Relaxed structures: Ba2LaNbO6

A uniaxial stress strained Ba2LaNbO6 along [100]. Positive strain is tensile. The atoms and the rest of the lattice relaxed, so that the only stress is the imposed one.

Ba2LaNbO6 (I4/m), -1.6% uniaxial strain along [100], relaxed in HSE06:
{"group": "C2/m", "cell": {"a": 8.517, "b": 8.754, "c": 5.965, "beta": 134.21}, "sites": [["Ba", "4h", 0, 0.2519, 0.5], ["La", "2a", 0, 0, 0], ["Nb", "2b", 0, 0.5, 0], ["O", "4g", 0, 0.2714, 0], ["O", "4i", 0.1723, 0.5, 0.8891], ["O", "4i", 0.2225, 0, 0.5482]]}

Ba2LaNbO6 (I4/m), -1.6% uniaxial strain along [100], relaxed in PBEsol:
{"group": "C2/m", "cell": {"a": 8.461, "b": 8.737, "c": 5.926, "beta": 134.18}, "sites": [["Ba", "4h", 0, 0.2516, 0.5], ["La", "2a", 0, 0, 0], ["Nb", "2b", 0, 0.5, 0], ["O", "4g", 0, 0.2704, 0], ["O", "4i", 0.1683, 0.5, 0.8793], ["O", "4i", 0.2169, 0, 0.5469]]}

Ba2LaNbO6 (I4/m), -1.6% uniaxial strain along [100], relaxed in r2SCAN:
{"group": "C2/m", "cell": {"a": 8.536, "b": 8.79, "c": 5.978, "beta": 134.21}, "sites": [["Ba", "4h", 0, 0.2516, 0.5], ["La", "2a", 0, 0, 0], ["Nb", "2b", 0, 0.5, 0], ["O", "4g", 0, 0.2712, 0], ["O", "4i", 0.172, 0.5, 0.8878], ["O", "4i", 0.2214, 0, 0.5476]]}

Ba2LaNbO6 (I4/m), -1.6% uniaxial strain along [100], relaxed in r2SCAN+rVV10:
{"group": "C2/m", "cell": {"a": 8.499, "b": 8.772, "c": 5.953, "beta": 134.2}, "sites": [["Ba", "4h", 0, 0.2514, 0.5], ["La", "2a", 0, 0, 0], ["Nb", "2b", 0, 0.5, 0], ["O", "4g", 0, 0.271, 0], ["O", "4i", 0.1708, 0.5, 0.885], ["O", "4i", 0.2199, 0, 0.5474]]}

Ba2LaNbO6 (I4/m), -0.8% uniaxial strain along [100], relaxed in HSE06:
{"group": "C2/m", "cell": {"a": 8.545, "b": 8.741, "c": 6.013, "beta": 134.61}, "sites": [["Ba", "4h", 0, 0.251, 0.5], ["La", "2a", 0, 0, 0], ["Nb", "2b", 0, 0.5, 0], ["O", "4g", 0, 0.2713, 0], ["O", "4i", 0.1734, 0.5, 0.8924], ["O", "4i", 0.2219, 0, 0.5475]]}

Ba2LaNbO6 (I4/m), -0.8% uniaxial strain along [100], relaxed in PBEsol:
{"group": "C2/m", "cell": {"a": 8.488, "b": 8.725, "c": 5.974, "beta": 134.59}, "sites": [["Ba", "4h", 0, 0.2508, 0.5], ["La", "2a", 0, 0, 0], ["Nb", "2b", 0, 0.5, 0], ["O", "4g", 0, 0.2703, 0], ["O", "4i", 0.1693, 0.5, 0.8825], ["O", "4i", 0.2162, 0, 0.546]]}

Ba2LaNbO6 (I4/m), -0.8% uniaxial strain along [100], relaxed in r2SCAN:
{"group": "C2/m", "cell": {"a": 8.564, "b": 8.776, "c": 6.027, "beta": 134.61}, "sites": [["Ba", "4h", 0, 0.2508, 0.5], ["La", "2a", 0, 0, 0], ["Nb", "2b", 0, 0.5, 0], ["O", "4g", 0, 0.2711, 0], ["O", "4i", 0.1731, 0.5, 0.8911], ["O", "4i", 0.2209, 0, 0.5468]]}

Ba2LaNbO6 (I4/m), -0.8% uniaxial strain along [100], relaxed in r2SCAN+rVV10:
{"group": "C2/m", "cell": {"a": 8.527, "b": 8.759, "c": 6.002, "beta": 134.6}, "sites": [["Ba", "4h", 0, 0.2507, 0.5], ["La", "2a", 0, 0, 0], ["Nb", "2b", 0, 0.5, 0], ["O", "4g", 0, 0.2709, 0], ["O", "4i", 0.1719, 0.5, 0.8884], ["O", "4i", 0.2193, 0, 0.5465]]}

Ba2LaNbO6 (I4/m), +0.8% uniaxial strain along [100], relaxed in HSE06:
{"group": "C2/m", "cell": {"a": 8.583, "b": 8.718, "c": 6.04, "beta": 134.61}, "sites": [["Ba", "4h", 0, 0.2511, 0.5], ["La", "2a", 0, 0, 0], ["Nb", "2b", 0, 0.5, 0], ["O", "4g", 0, 0.2712, 0], ["O", "4i", 0.1746, 0.5, 0.8953], ["O", "4i", 0.2235, 0, 0.5478]]}

Ba2LaNbO6 (I4/m), +0.8% uniaxial strain along [100], relaxed in PBEsol:
{"group": "C2/m", "cell": {"a": 8.525, "b": 8.703, "c": 6.0, "beta": 134.6}, "sites": [["Ba", "4h", 0, 0.2509, 0.5], ["La", "2a", 0, 0, 0], ["Nb", "2b", 0, 0.5, 0], ["O", "4g", 0, 0.2702, 0], ["O", "4i", 0.1705, 0.5, 0.8853], ["O", "4i", 0.2177, 0, 0.5463]]}

Ba2LaNbO6 (I4/m), +0.8% uniaxial strain along [100], relaxed in r2SCAN:
{"group": "C2/m", "cell": {"a": 8.603, "b": 8.752, "c": 6.054, "beta": 134.61}, "sites": [["Ba", "4h", 0, 0.2509, 0.5], ["La", "2a", 0, 0, 0], ["Nb", "2b", 0, 0.5, 0], ["O", "4g", 0, 0.2709, 0], ["O", "4i", 0.1744, 0.5, 0.8941], ["O", "4i", 0.2225, 0, 0.5471]]}

Ba2LaNbO6 (I4/m), +0.8% uniaxial strain along [100], relaxed in r2SCAN+rVV10:
{"group": "C2/m", "cell": {"a": 8.566, "b": 8.735, "c": 6.029, "beta": 134.61}, "sites": [["Ba", "4h", 0, 0.2508, 0.5], ["La", "2a", 0, 0, 0], ["Nb", "2b", 0, 0.5, 0], ["O", "4g", 0, 0.2708, 0], ["O", "4i", 0.1733, 0.5, 0.8915], ["O", "4i", 0.221, 0, 0.5468]]}

Ba2LaNbO6 (I4/m), +1.6% uniaxial strain along [100], relaxed in HSE06:
{"group": "C2/m", "cell": {"a": 8.595, "b": 8.707, "c": 6.019, "beta": 134.23}, "sites": [["Ba", "4h", 0, 0.2522, 0.5], ["La", "2a", 0, 0, 0], ["Nb", "2b", 0, 0.5, 0], ["O", "4g", 0, 0.2711, 0], ["O", "4i", 0.1748, 0.5, 0.895], ["O", "4i", 0.2257, 0, 0.5487]]}

Ba2LaNbO6 (I4/m), +1.6% uniaxial strain along [100], relaxed in PBEsol:
{"group": "C2/m", "cell": {"a": 8.535, "b": 8.692, "c": 5.978, "beta": 134.2}, "sites": [["Ba", "4h", 0, 0.2518, 0.5], ["La", "2a", 0, 0, 0], ["Nb", "2b", 0, 0.5, 0], ["O", "4g", 0, 0.2701, 0], ["O", "4i", 0.1707, 0.5, 0.8848], ["O", "4i", 0.2199, 0, 0.5473]]}

Ba2LaNbO6 (I4/m), +1.6% uniaxial strain along [100], relaxed in r2SCAN:
{"group": "C2/m", "cell": {"a": 8.615, "b": 8.741, "c": 6.034, "beta": 134.23}, "sites": [["Ba", "4h", 0, 0.2519, 0.5], ["La", "2a", 0, 0, 0], ["Nb", "2b", 0, 0.5, 0], ["O", "4g", 0, 0.2708, 0], ["O", "4i", 0.1746, 0.5, 0.8938], ["O", "4i", 0.2247, 0, 0.5481]]}

Ba2LaNbO6 (I4/m), +1.6% uniaxial strain along [100], relaxed in r2SCAN+rVV10:
{"group": "C2/m", "cell": {"a": 8.578, "b": 8.723, "c": 6.008, "beta": 134.23}, "sites": [["Ba", "4h", 0, 0.2516, 0.5], ["La", "2a", 0, 0, 0], ["Nb", "2b", 0, 0.5, 0], ["O", "4g", 0, 0.2707, 0], ["O", "4i", 0.1735, 0.5, 0.8913], ["O", "4i", 0.2232, 0, 0.5478]]}

Ba2LaNbO6 (I4/m), +1.6% uniaxial strain along [100], other dimensions held, relaxed in HSE06:
{"group": "C2/m", "cell": {"a": 8.641, "b": 8.729, "c": 6.062, "beta": 134.55}, "sites": [["Ba", "4h", 0, 0.2516, 0.5], ["La", "2a", 0, 0, 0], ["Nb", "2b", 0, 0.5, 0], ["O", "4g", 0, 0.2713, 0], ["O", "4i", 0.1758, 0.5, 0.8982], ["O", "4i", 0.2258, 0, 0.5483]]}

Ba2LaNbO6 (I4/m), +1.6% uniaxial strain along [100], other dimensions held, relaxed in PBEsol:
{"group": "C2/m", "cell": {"a": 8.585, "b": 8.714, "c": 6.022, "beta": 134.55}, "sites": [["Ba", "4h", 0, 0.2513, 0.5], ["La", "2a", 0, 0, 0], ["Nb", "2b", 0, 0.5, 0], ["O", "4g", 0, 0.2702, 0], ["O", "4i", 0.1717, 0.5, 0.8882], ["O", "4i", 0.2199, 0, 0.5468]]}

Ba2LaNbO6 (I4/m), +1.6% uniaxial strain along [100], other dimensions held, relaxed in r2SCAN:
{"group": "C2/m", "cell": {"a": 8.661, "b": 8.764, "c": 6.076, "beta": 134.55}, "sites": [["Ba", "4h", 0, 0.2514, 0.5], ["La", "2a", 0, 0, 0], ["Nb", "2b", 0, 0.5, 0], ["O", "4g", 0, 0.271, 0], ["O", "4i", 0.1755, 0.5, 0.8968], ["O", "4i", 0.2247, 0, 0.5476]]}

Ba2LaNbO6 (I4/m), +1.6% uniaxial strain along [100], other dimensions held, relaxed in r2SCAN+rVV10:
{"group": "C2/m", "cell": {"a": 8.625, "b": 8.747, "c": 6.05, "beta": 134.55}, "sites": [["Ba", "4h", 0, 0.2512, 0.5], ["La", "2a", 0, 0, 0], ["Nb", "2b", 0, 0.5, 0], ["O", "4g", 0, 0.2709, 0], ["O", "4i", 0.1746, 0.5, 0.8945], ["O", "4i", 0.2233, 0, 0.5472]]}
